Relaxed surfaces of Ga2Si2O7 (C2/c)

Miller indices refer to the conventional cell with roughly a = 7.2 Å, b = 7.8 Å, c = 9.3 Å, beta = 110.6°. A slab's termination, or an adsorbate's site, needn't be the most stable one. Unless it was free, the lattice is the bulk crystal's, which may come from another functional.

A (100) slab (16 Ga, 56 O and 16 Si atoms), relaxed in r2SCAN:
88
Lattice="7.9185 0 0 0 9.5495 0 0 0 28.5368" pbc="T T F"
O 3.299 2.917 7.448
O 4.623 7.692 7.448
O 5.674 0.716 7.48
O 2.248 5.49 7.48
Ga 4.461 1.839 8.229
Ga 3.461 6.614 8.229
Si 2.821 4.204 8.28
Si 5.1 8.978 8.28
O 3.69 0.143 8.893
O 4.232 4.918 8.893
O 1.846 3.781 9.514
O 6.075 8.556 9.514
O 4.716 2.131 10.106
O 3.206 6.906 10.106
Ga 3.44 0.562 10.715
O 7.298 1.771 10.679
Ga 4.482 5.336 10.715
O 0.623 6.546 10.679
O 6.125 4.211 10.81
O 1.796 8.986 10.81
Si 5.981 2.588 11.054
Si 2.052 3.497 11.098
Si 1.941 7.362 11.054
Si 5.87 8.272 11.098
O 2.175 1.856 11.276
O 5.747 6.631 11.276
Ga 0.554 0.673 11.493
Ga 7.367 5.447 11.493
O 3.322 4.304 11.658
O 4.6 9.079 11.658
O 0.724 3.986 11.941
O 7.198 8.761 11.941
O 5.52 2.372 12.595
O 2.402 7.147 12.595
O 0.705 0.738 13.395
O 7.217 5.512 13.395
O 3.274 0.464 13.915
Ga 0.553 4.064 13.864
O 4.648 5.238 13.915
Ga 7.368 8.838 13.864
O 2.105 2.868 14.061
O 5.817 7.643 14.061
Si 5.918 2.169 14.15
Si 2.003 6.944 14.15
Si 1.959 1.251 14.334
Si 5.962 6.026 14.334
O 6.064 0.552 14.423
O 1.857 5.327 14.423
O 7.233 2.957 14.569
Ga 3.409 4.132 14.62
O 0.688 7.732 14.569
Ga 4.512 8.907 14.62
O 4.664 2.683 15.089
O 3.257 7.458 15.089
O 1.561 1.048 15.889
O 6.361 5.823 15.889
O 3.238 4.209 16.544
O 4.683 8.984 16.544
O 0.64 3.891 16.826
O 7.281 8.666 16.826
Ga 4.513 2.748 16.991
Ga 3.408 7.523 16.991
O 6.134 1.565 17.208
O 1.788 6.339 17.208
Si 2.022 0.833 17.43
Si 1.911 4.698 17.386
Si 5.9 5.608 17.43
Si 6.011 9.473 17.386
O 5.756 3.984 17.674
O 2.166 8.759 17.674
O 3.339 1.65 17.805
Ga 7.399 2.859 17.77
O 4.582 6.424 17.805
Ga 0.523 7.634 17.77
O 0.757 1.29 18.378
O 7.165 6.064 18.378
O 2.116 4.414 18.97
O 5.806 9.189 18.97
O 7.649 3.277 19.591
O 0.273 8.052 19.591
Si 1.141 3.992 20.204
Si 6.781 8.766 20.204
Ga 0.502 1.581 20.255
Ga 7.42 6.356 20.255
O 7.258 0.504 21.036
O 1.715 2.705 21.004
O 0.664 5.278 21.036
O 6.207 7.48 21.004
